Relaxed structures from a DFT study of the reaction SiH2Cl2(g) → SiHCl2* + H* (dissociative adsorption) at the two atoms of one dimer (bare Si and bare Si) on clean Si(001)-2×1, with one C atom in the nearest like top site that isn't bonded to the site

They can include metastable forms and reference structures, such as a clean host or a free molecule. Learned potentials proposed many of the starting structures, and made any amorphous part.

A slab (CCl2H34Si112), relaxed in r2SCAN+rVV10 with the first 64 atoms held:
149
Lattice="15.3748 0 0 0 15.3748 0 0 0 25" pbc="T T F"
H 1.922 0.789 6
H 5.766 0.789 6
H 9.609 0.789 6
H 13.453 0.789 6
H 1.922 3.055 6
H 5.766 3.055 6
H 9.609 3.055 6
H 13.453 3.055 6
H 1.922 4.633 6
H 5.766 4.633 6
H 9.609 4.633 6
H 13.453 4.633 6
H 1.922 6.899 6
H 5.766 6.899 6
H 9.609 6.899 6
H 13.453 6.899 6
H 1.922 8.476 6
H 5.766 8.476 6
H 9.609 8.476 6
H 13.453 8.476 6
H 1.922 10.742 6
H 5.766 10.742 6
H 9.609 10.742 6
H 13.453 10.742 6
H 1.922 12.32 6
H 5.766 12.32 6
H 9.609 12.32 6
H 13.453 12.32 6
H 1.922 14.586 6
H 5.766 14.586 6
H 9.609 14.586 6
H 13.453 14.586 6
Si 1.922 1.922 6.968
Si 5.766 1.922 6.968
Si 9.609 1.922 6.968
Si 13.453 1.922 6.968
Si 1.922 5.766 6.968
Si 5.766 5.766 6.968
Si 9.609 5.766 6.968
Si 13.453 5.766 6.968
Si 1.922 9.609 6.968
Si 5.766 9.609 6.968
Si 9.609 9.609 6.968
Si 13.453 9.609 6.968
Si 1.922 13.453 6.968
Si 5.766 13.453 6.968
Si 9.609 13.453 6.968
Si 13.453 13.453 6.968
Si 0 1.922 8.327
Si 3.844 1.922 8.327
Si 7.687 1.922 8.327
Si 11.531 1.922 8.327
Si 0 5.766 8.327
Si 3.844 5.766 8.327
Si 7.687 5.766 8.327
Si 11.531 5.766 8.327
Si 0 9.609 8.327
Si 3.844 9.609 8.327
Si 7.687 9.609 8.327
Si 11.531 9.609 8.327
Si 0 13.453 8.327
Si 3.844 13.453 8.327
Si 7.687 13.453 8.327
Si 11.531 13.453 8.327
Si 3.917 0.006 9.692
Si 15.355 0.003 9.693
Si 3.847 3.844 9.679
Si 7.626 3.844 9.675
Si 11.551 3.842 9.676
Si 15.303 3.844 9.688
Si 3.916 7.682 9.69
Si 7.661 7.692 9.674
Si 11.606 7.69 9.674
Si 15.354 7.684 9.692
Si 3.865 11.531 9.689
Si 7.63 11.531 9.688
Si 11.544 11.531 9.692
Si 15.308 11.531 9.685
Si 7.66 15.371 9.675
Si 11.604 15.371 9.676
Si 1.956 0.004 10.943
Si 1.883 3.847 10.945
Si 9.585 3.837 10.92
Si 1.955 7.686 10.94
Si 9.638 7.733 10.895
Si 1.891 11.532 10.94
Si 9.636 15.32 10.9
Si 9.579 11.528 10.962
Si 5.728 3.845 11.119
Si 5.746 11.533 11.148
Si 5.81 0.02 11.165
Si 13.475 0.009 11.159
Si 13.414 3.846 11.153
Si 5.808 7.669 11.16
Si 13.475 7.679 11.158
Si 13.421 11.529 11.151
Si 9.626 1.865 12.186
Si 9.631 5.81 12.176
Si 1.924 1.925 12.275
Si 1.924 5.77 12.274
Si 1.921 9.609 12.265
Si 9.614 9.605 12.273
Si 9.607 13.449 12.279
Si 1.924 13.454 12.267
Si 13.427 1.935 12.579
Si 5.796 1.968 12.57
Si 5.796 5.724 12.566
Si 13.421 5.757 12.582
Si 5.773 9.601 12.551
Si 13.441 9.604 12.563
Si 5.775 13.462 12.558
Si 13.446 13.455 12.561
Si 7.885 5.499 13.738
Si 3.75 1.831 13.806
Si 11.357 1.804 13.798
Si 0.1 2.032 13.812
Si 7.875 2.201 13.768
Si 0.099 5.66 13.812
Si 3.751 5.868 13.805
Si 11.35 5.896 13.802
Si 3.74 9.505 13.795
Si 11.41 9.48 13.822
Si 0.106 9.714 13.803
Si 7.808 9.652 13.79
Si 0.108 13.348 13.804
Si 7.802 13.412 13.815
Si 3.742 13.566 13.802
Si 11.414 13.564 13.815
C 8.564 3.851 14.317
Si 10.364 3.851 14.409
Si 0.996 0.005 14.537
Si 2.852 3.851 14.546
Si 0.992 7.686 14.544
Si 2.86 11.535 14.534
Si 10.537 11.522 14.526
Si 8.678 0.112 14.585
Si 8.643 7.582 14.641
Si 8.317 11.521 15.224
Si 3.223 0.008 15.258
Si 10.901 0.004 15.28
Si 0.63 3.847 15.269
Si 3.225 7.689 15.257
Si 10.909 7.679 15.324
Si 0.637 11.531 15.258
H 7.648 7.666 16.328
Cl 6.074 5.343 16.906
Si 6.883 7.104 17.517
H 5.83 8.045 17.924
Cl 8.239 6.818 18.989

A slab (CCl2H34Si112), relaxed in r2SCAN+rVV10 with the first 64 atoms held:
149
Lattice="15.3748 0 0 0 15.3748 0 0 0 25" pbc="T T F"
H 1.922 0.789 6
H 5.766 0.789 6
H 9.609 0.789 6
H 13.453 0.789 6
H 1.922 3.055 6
H 5.766 3.055 6
H 9.609 3.055 6
H 13.453 3.055 6
H 1.922 4.633 6
H 5.766 4.633 6
H 9.609 4.633 6
H 13.453 4.633 6
H 1.922 6.899 6
H 5.766 6.899 6
H 9.609 6.899 6
H 13.453 6.899 6
H 1.922 8.476 6
H 5.766 8.476 6
H 9.609 8.476 6
H 13.453 8.476 6
H 1.922 10.742 6
H 5.766 10.742 6
H 9.609 10.742 6
H 13.453 10.742 6
H 1.922 12.32 6
H 5.766 12.32 6
H 9.609 12.32 6
H 13.453 12.32 6
H 1.922 14.586 6
H 5.766 14.586 6
H 9.609 14.586 6
H 13.453 14.586 6
Si 1.922 1.922 6.968
Si 5.766 1.922 6.968
Si 9.609 1.922 6.968
Si 13.453 1.922 6.968
Si 1.922 5.766 6.968
Si 5.766 5.766 6.968
Si 9.609 5.766 6.968
Si 13.453 5.766 6.968
Si 1.922 9.609 6.968
Si 5.766 9.609 6.968
Si 9.609 9.609 6.968
Si 13.453 9.609 6.968
Si 1.922 13.453 6.968
Si 5.766 13.453 6.968
Si 9.609 13.453 6.968
Si 13.453 13.453 6.968
Si 0 1.922 8.327
Si 3.844 1.922 8.327
Si 7.687 1.922 8.327
Si 11.531 1.922 8.327
Si 0 5.766 8.327
Si 3.844 5.766 8.327
Si 7.687 5.766 8.327
Si 11.531 5.766 8.327
Si 0 9.609 8.327
Si 3.844 9.609 8.327
Si 7.687 9.609 8.327
Si 11.531 9.609 8.327
Si 0 13.453 8.327
Si 3.844 13.453 8.327
Si 7.687 13.453 8.327
Si 11.531 13.453 8.327
Si 3.917 0.006 9.693
Si 15.355 0.004 9.691
Si 3.848 3.843 9.679
Si 7.625 3.844 9.675
Si 11.549 3.842 9.676
Si 15.302 3.844 9.687
Si 3.916 7.682 9.69
Si 7.662 7.692 9.675
Si 11.607 7.69 9.672
Si 15.355 7.684 9.692
Si 3.867 11.531 9.69
Si 7.632 11.53 9.69
Si 11.545 11.532 9.691
Si 15.309 11.53 9.685
Si 7.659 15.371 9.676
Si 11.603 15.372 9.675
Si 1.955 0.003 10.942
Si 1.883 3.843 10.944
Si 9.584 3.842 10.924
Si 1.956 7.685 10.94
Si 9.64 7.736 10.894
Si 1.892 11.53 10.941
Si 9.635 15.323 10.9
Si 9.583 11.53 10.964
Si 5.728 3.844 11.12
Si 13.422 11.528 11.149
Si 5.809 0.018 11.168
Si 13.474 0.009 11.156
Si 13.413 3.847 11.151
Si 5.808 7.672 11.161
Si 13.475 7.679 11.156
Si 5.748 11.532 11.152
Si 9.625 1.867 12.188
Si 9.633 5.817 12.179
Si 1.921 1.922 12.274
Si 1.92 5.766 12.271
Si 1.924 9.607 12.269
Si 9.619 9.607 12.274
Si 1.92 13.453 12.266
Si 9.609 13.452 12.279
Si 13.425 1.936 12.576
Si 5.794 1.967 12.573
Si 5.793 5.726 12.564
Si 13.419 5.756 12.58
Si 5.775 9.602 12.558
Si 13.441 9.602 12.56
Si 5.774 13.461 12.563
Si 13.446 13.456 12.556
Si 7.889 5.505 13.732
Si 3.745 1.826 13.808
Si 11.358 1.807 13.8
Si 0.097 2.03 13.809
Si 7.874 2.203 13.77
Si 0.097 5.659 13.808
Si 3.746 5.864 13.802
Si 11.351 5.9 13.806
Si 3.741 9.501 13.805
Si 11.416 9.473 13.825
Si 7.819 9.648 13.786
Si 0.105 9.71 13.801
Si 0.104 13.346 13.801
Si 7.806 13.409 13.818
Si 3.735 13.562 13.801
Si 11.418 13.565 13.811
C 8.554 3.854 14.332
Si 10.358 3.854 14.405
Si 0.985 0.002 14.541
Si 2.843 3.846 14.544
Si 0.991 7.683 14.545
Si 2.848 11.531 14.536
Si 10.552 11.519 14.525
Si 8.684 0.112 14.588
Si 8.629 7.588 14.687
Si 8.335 11.518 15.217
Si 3.215 0.004 15.257
Si 10.91 0.005 15.28
Si 0.621 3.845 15.266
Si 3.224 7.682 15.262
Si 10.916 7.676 15.337
Si 0.622 11.528 15.259
H 5.928 5.423 15.992
Cl 7.282 7.781 16.976
Si 6.686 5.788 17.202
H 7.913 5.009 17.414
Cl 5.48 5.694 18.827

A slab (CCl2H34Si112), relaxed in r2SCAN+rVV10 with the first 64 atoms held:
149
Lattice="15.3748 0 0 0 15.3748 0 0 0 25" pbc="T T F"
H 1.922 0.789 6
H 5.766 0.789 6
H 9.609 0.789 6
H 13.453 0.789 6
H 1.922 3.055 6
H 5.766 3.055 6
H 9.609 3.055 6
H 13.453 3.055 6
H 1.922 4.633 6
H 5.766 4.633 6
H 9.609 4.633 6
H 13.453 4.633 6
H 1.922 6.899 6
H 5.766 6.899 6
H 9.609 6.899 6
H 13.453 6.899 6
H 1.922 8.476 6
H 5.766 8.476 6
H 9.609 8.476 6
H 13.453 8.476 6
H 1.922 10.742 6
H 5.766 10.742 6
H 9.609 10.742 6
H 13.453 10.742 6
H 1.922 12.32 6
H 5.766 12.32 6
H 9.609 12.32 6
H 13.453 12.32 6
H 1.922 14.586 6
H 5.766 14.586 6
H 9.609 14.586 6
H 13.453 14.586 6
Si 1.922 1.922 6.968
Si 5.766 1.922 6.968
Si 9.609 1.922 6.968
Si 13.453 1.922 6.968
Si 1.922 5.766 6.968
Si 5.766 5.766 6.968
Si 9.609 5.766 6.968
Si 13.453 5.766 6.968
Si 1.922 9.609 6.968
Si 5.766 9.609 6.968
Si 9.609 9.609 6.968
Si 13.453 9.609 6.968
Si 1.922 13.453 6.968
Si 5.766 13.453 6.968
Si 9.609 13.453 6.968
Si 13.453 13.453 6.968
Si 0 1.922 8.327
Si 3.844 1.922 8.327
Si 7.687 1.922 8.327
Si 11.531 1.922 8.327
Si 0 5.766 8.327
Si 3.844 5.766 8.327
Si 7.687 5.766 8.327
Si 11.531 5.766 8.327
Si 0 9.609 8.327
Si 3.844 9.609 8.327
Si 7.687 9.609 8.327
Si 11.531 9.609 8.327
Si 0 13.453 8.327
Si 3.844 13.453 8.327
Si 7.687 13.453 8.327
Si 11.531 13.453 8.327
Si 3.917 0.007 9.692
Si 15.356 0.003 9.693
Si 3.849 3.844 9.679
Si 7.626 3.844 9.675
Si 11.553 3.841 9.675
Si 15.305 3.844 9.686
Si 3.915 7.682 9.691
Si 7.66 7.692 9.674
Si 11.606 7.691 9.674
Si 15.355 7.684 9.692
Si 3.864 11.531 9.689
Si 7.63 11.53 9.688
Si 11.542 11.531 9.694
Si 15.308 11.531 9.685
Si 7.66 15.371 9.675
Si 11.605 15.371 9.676
Si 1.957 0.004 10.943
Si 1.885 3.845 10.945
Si 9.588 3.836 10.92
Si 1.955 7.685 10.943
Si 9.637 7.733 10.894
Si 1.891 11.532 10.94
Si 9.636 15.32 10.899
Si 9.577 11.525 10.966
Si 5.728 3.846 11.119
Si 13.416 3.844 11.15
Si 5.745 11.533 11.149
Si 13.42 11.531 11.149
Si 5.81 0.021 11.165
Si 13.476 0.008 11.159
Si 5.807 7.67 11.161
Si 13.475 7.68 11.158
Si 9.628 1.863 12.187
Si 9.635 5.809 12.171
Si 1.926 1.925 12.274
Si 1.924 5.766 12.276
Si 1.919 9.61 12.267
Si 9.607 9.602 12.279
Si 9.608 13.449 12.278
Si 1.925 13.455 12.268
Si 13.429 1.934 12.577
Si 5.796 1.97 12.571
Si 5.793 5.726 12.568
Si 13.424 5.754 12.576
Si 5.768 9.601 12.553
Si 13.439 9.607 12.561
Si 5.774 13.464 12.556
Si 13.447 13.455 12.562
Si 7.892 5.5 13.722
Si 3.751 1.834 13.808
Si 11.361 1.802 13.798
Si 0.102 2.032 13.811
Si 7.874 2.205 13.768
Si 0.098 5.657 13.81
Si 3.75 5.87 13.81
Si 11.356 5.894 13.795
Si 3.738 9.506 13.8
Si 11.409 9.482 13.821
Si 0.102 9.718 13.803
Si 7.8 9.66 13.797
Si 0.109 13.349 13.805
Si 7.801 13.416 13.811
Si 3.744 13.568 13.803
Si 11.414 13.564 13.815
C 8.566 3.854 14.319
Si 10.368 3.85 14.398
Si 0.998 0.005 14.537
Si 2.849 3.851 14.548
Si 0.986 7.687 14.536
Si 2.859 11.538 14.535
Si 10.532 11.523 14.527
Si 8.678 0.116 14.584
Si 8.637 7.591 14.657
Si 8.313 11.531 15.224
Si 3.224 0.01 15.259
Si 10.9 0.004 15.279
Si 0.627 3.846 15.27
Si 3.212 7.692 15.256
Si 10.92 7.677 15.321
Si 0.636 11.533 15.259
H 7.755 7.667 16.295
Cl 6.027 5.496 16.996
H 8.92 5.651 17.153
Si 7.749 6.519 17.318
Cl 7.76 7.439 19.118
